Relaxed surfaces of KNaMg2H2F4 (P4/mmm)

Miller indices refer to the conventional cell with roughly a = 5.5 Å, c = 3.9 Å. A slab's termination, or an adsorbate's site, needn't be the most stable one. Unless it was free, the lattice is the bulk crystal's, which may come from another functional.

A (001) slab (12 F, 6 H, 3 K, 6 Mg and 3 Na atoms), relaxed in r2SCAN+rVV10 with the first 10 atoms held:
30
Lattice="5.5929 0 0 0 5.5929 0 0 0 25.1031" pbc="T T F"
Mg 2.796 0 11.597
F 1.425 1.425 11.597
F 4.168 1.425 11.597
Mg 0 2.796 11.597
F 1.425 4.168 11.597
F 4.168 4.168 11.597
K 0 0 13.506
H 2.796 0 13.506
H 0 2.796 13.506
Na 2.796 2.796 13.506
F 1.417 1.417 7.739
F 4.176 1.417 7.739
F 1.417 4.176 7.739
F 4.176 4.176 7.739
Mg 2.796 0 7.852
Mg 0 2.796 7.852
Na 2.796 2.796 9.501
K 0 0 9.659
H 2.796 0 9.692
H 0 2.796 9.692
Mg 2.796 0 15.446
F 1.434 1.434 15.404
F 4.158 1.434 15.404
Mg 0 2.796 15.446
F 1.434 4.158 15.404
F 4.158 4.158 15.404
Na 2.796 2.796 16.881
H 2.796 0 17.396
H 0 2.796 17.396
K 0 0 17.45

A (102) slab (48 F, 24 H, 12 K, 24 Mg and 12 Na atoms), relaxed in r2SCAN+rVV10 with the first 46 atoms held:
120
Lattice="11.1857 0 0 0 11.8191 0 0 0 26.398" pbc="T T F"
K 0 1.233 11.393
H 2.796 1.233 11.393
K 5.593 1.233 11.393
H 8.389 1.233 11.393
Mg 2.796 7.142 11.393
Mg 8.389 7.142 11.393
F 1.425 5.793 11.853
F 4.168 5.793 11.853
F 7.018 5.793 11.853
F 9.76 5.793 11.853
Mg 0 4.496 12.296
Mg 5.593 4.496 12.296
H 0 10.405 12.296
Na 2.796 10.405 12.296
H 5.593 10.405 12.296
Na 8.389 10.405 12.296
F 1.425 3.198 12.739
F 4.168 3.198 12.739
F 7.018 3.198 12.739
F 9.76 3.198 12.739
Mg 2.796 1.849 13.199
Mg 8.389 1.849 13.199
K 0 7.759 13.199
H 2.796 7.759 13.199
K 5.593 7.759 13.199
H 8.389 7.759 13.199
F 1.425 0.5 13.659
F 4.168 0.5 13.659
F 7.018 0.5 13.659
F 9.76 0.5 13.659
H 0 5.112 14.102
Na 2.796 5.112 14.102
H 5.593 5.112 14.102
Na 8.389 5.112 14.102
Mg 0 11.022 14.102
Mg 5.593 11.022 14.102
F 1.425 9.724 14.545
F 4.168 9.724 14.545
F 7.018 9.724 14.545
F 9.76 9.724 14.545
K 0 2.466 15.005
H 2.796 2.466 15.005
K 5.593 2.466 15.005
H 8.389 2.466 15.005
Mg 2.796 8.375 15.005
Mg 8.389 8.375 15.005
F 0.932 2.429 6.927
F 4.409 2.978 7.004
K 0.124 0.036 7.529
Mg 2.72 2.444 7.651
H 2.779 0.342 7.761
F 10.269 4.604 7.992
F 6.638 4.521 8.073
Mg 5.562 3.079 8.546
H 0.102 9.19 8.506
Mg 0.169 3.219 8.593
H 2.145 4.145 8.566
H 5.809 9.096 8.63
F 9.8 1.896 8.887
Na 2.898 9.473 8.94
F 6.941 1.801 9.001
Na 8.272 9.113 9.118
Na 8.482 4.317 9.153
F 1.374 1.79 9.318
F 4.009 2.055 9.301
K 5.79 6.488 9.335
K 11.074 6.513 9.314
H 8.414 6.763 9.518
Mg 2.837 0.532 9.685
Mg 8.406 0.747 9.667
F 9.811 11.142 9.747
F 1.531 10.958 10.107
F 4.163 11.008 10.119
F 7.208 11.037 10.081
H 0.062 3.867 10.443
H 5.391 3.919 10.376
Mg 5.665 9.789 10.385
Mg 11.183 9.767 10.352
F 4.113 8.322 10.624
Na 2.781 3.648 10.73
F 1.431 8.312 10.694
F 9.72 8.61 10.965
F 7.005 8.516 11.066
F 1.412 7.002 15.332
F 4.127 6.908 15.433
Na 8.374 0.051 15.668
F 7.024 7.206 15.704
F 9.706 7.196 15.774
Mg 0.072 5.729 16.013
Mg 5.59 5.75 16.046
H 10.984 11.599 16.022
H 5.655 11.651 15.955
F 1.615 4.48 16.317
F 9.756 4.509 16.279
F 7.124 4.56 16.291
Mg 2.813 2.952 16.731
Mg 8.43 3.167 16.713
F 4.218 4.376 16.651
H 2.821 8.754 16.88
F 9.602 1.644 17.097
F 6.967 1.909 17.08
K 0.197 9.03 17.063
K 5.482 9.004 17.084
Na 2.889 11.201 17.245
Na 2.679 6.404 17.28
F 1.348 1.898 17.397
F 4.207 1.803 17.511
Na 8.491 6.045 17.458
Mg 5.762 0.48 17.805
H 0.217 6.422 17.768
H 7.738 11.373 17.832
Mg 11.155 0.62 17.852
H 5.694 6.328 17.892
F 1.045 10.997 18.325
F 4.677 10.913 18.406
H 8.372 3.357 18.637
Mg 8.312 1.254 18.747
K 5.717 3.663 18.869
F 10.002 0.72 19.394
F 6.525 1.269 19.471

A (110) slab (12 F, 6 H, 3 K, 6 Mg and 3 Na atoms), relaxed in r2SCAN+rVV10 with the first 10 atoms held:
30
Lattice="3.8172 0 0 0 7.9095 0 0 0 25.4852" pbc="T T F"
F 1.909 3.955 11.735
F 1.909 0 11.811
H 0 1.977 11.773
Mg 1.909 1.977 11.773
H 0 5.932 11.773
Mg 1.909 5.932 11.773
Na 0 0 13.75
F 1.909 1.939 13.75
K 0 3.955 13.75
F 1.909 5.97 13.75
H 0 2.014 7.574
H 0 5.895 7.574
F 1.909 0 7.832
Mg 1.909 1.985 7.847
Mg 1.909 5.925 7.847
F 1.909 3.955 7.982
Na 0 3.955 9.707
K 0 0 9.774
F 1.909 1.988 9.794
F 1.909 5.922 9.794
F 1.909 0 15.702
H 0 1.991 15.718
Mg 1.909 1.965 15.746
F 1.909 3.955 15.729
H 0 5.919 15.718
Mg 1.909 5.945 15.746
Na 0 3.955 17.329
K 0 0 17.733
F 1.909 2.049 17.702
F 1.909 5.86 17.702

A (210) slab (40 F, 20 H, 10 K, 20 Mg and 10 Na atoms), relaxed in r2SCAN+rVV10 with the first 36 atoms held:
100
Lattice="7.6345 0 0 0 12.506 0 0 0 28.1145" pbc="T T F"
Na 0 1.251 12.169
Na 3.817 1.251 12.169
H 0 7.504 12.169
Mg 1.909 7.504 12.169
H 3.817 7.504 12.169
Mg 5.726 7.504 12.169
F 1.909 3.09 12.782
F 5.726 3.09 12.782
F 1.909 9.367 12.831
F 5.726 9.367 12.831
K 0 5.002 13.42
K 3.817 5.002 13.42
H 0 11.255 13.42
Mg 1.909 11.255 13.42
H 3.817 11.255 13.42
Mg 5.726 11.255 13.42
F 1.909 0.637 14.009
F 5.726 0.637 14.009
F 1.909 6.915 14.057
F 5.726 6.915 14.057
H 0 2.501 14.67
Mg 1.909 2.501 14.67
H 3.817 2.501 14.67
Mg 5.726 2.501 14.67
Na 0 8.754 14.67
Na 3.817 8.754 14.67
F 1.909 4.365 15.332
F 5.726 4.365 15.332
F 1.909 10.594 15.284
F 5.726 10.594 15.284
K 0 0 15.921
K 3.817 0 15.921
H 0 6.253 15.921
Mg 1.909 6.253 15.921
H 3.817 6.253 15.921
Mg 5.726 6.253 15.921
F 1.909 0.982 7.844
H 3.951 8.626 8.044
H 7.5 8.626 8.044
F 1.909 6.825 8.127
K 0.07 2.615 8.377
K 3.747 2.615 8.377
Mg 1.909 8.668 8.458
Mg 5.726 8.892 8.521
F 5.726 4.517 9.028
F 1.909 10.55 8.957
F 1.909 4.254 9.08
F 5.726 10.664 9.148
H 3.889 0.088 9.547
H 7.563 0.088 9.547
Na 0.306 5.952 9.533
Na 3.511 5.952 9.533
Mg 1.909 12.498 9.487
Mg 5.726 12.492 9.779
F 5.726 1.919 10.126
F 5.726 8.084 10.245
F 1.909 8.223 10.339
F 1.909 1.772 10.461
Mg 1.909 3.676 10.932
H 3.821 3.723 10.914
H 7.631 3.723 10.914
Mg 5.726 3.802 10.867
K 0.043 10.026 10.945
K 3.774 10.026 10.945
F 1.909 5.637 11.435
F 1.909 11.848 11.481
F 5.726 5.621 11.595
F 5.726 12.009 11.619
F 1.909 1.728 16.434
F 1.909 8.172 16.432
F 5.726 8.118 16.571
F 5.726 2.011 16.654
Na 4.018 3.693 17.071
Na 7.433 3.693 17.071
Mg 5.726 10.012 17.131
Mg 1.909 9.977 17.202
H 3.819 10.044 17.158
H 7.633 10.044 17.158
F 5.726 11.964 17.625
F 5.726 5.42 17.755
F 1.909 5.89 17.912
F 1.909 11.866 17.934
Mg 1.909 1.288 18.29
F 1.909 3.208 18.488
H 0.082 1.161 18.631
H 3.735 1.161 18.631
Mg 5.726 1.224 18.641
K 3.897 7.677 18.689
K 7.554 7.677 18.689
F 5.726 9.639 19.034
F 5.726 3.122 19.111
F 1.909 9.422 19.072
Na 4.082 11.221 19.337
Na 7.37 11.221 19.337
Mg 1.909 4.791 19.465
Mg 5.726 4.955 19.655
H 0.15 4.949 19.983
H 3.667 4.949 19.983
F 5.726 0.036 20.146
F 5.726 6.714 20.219
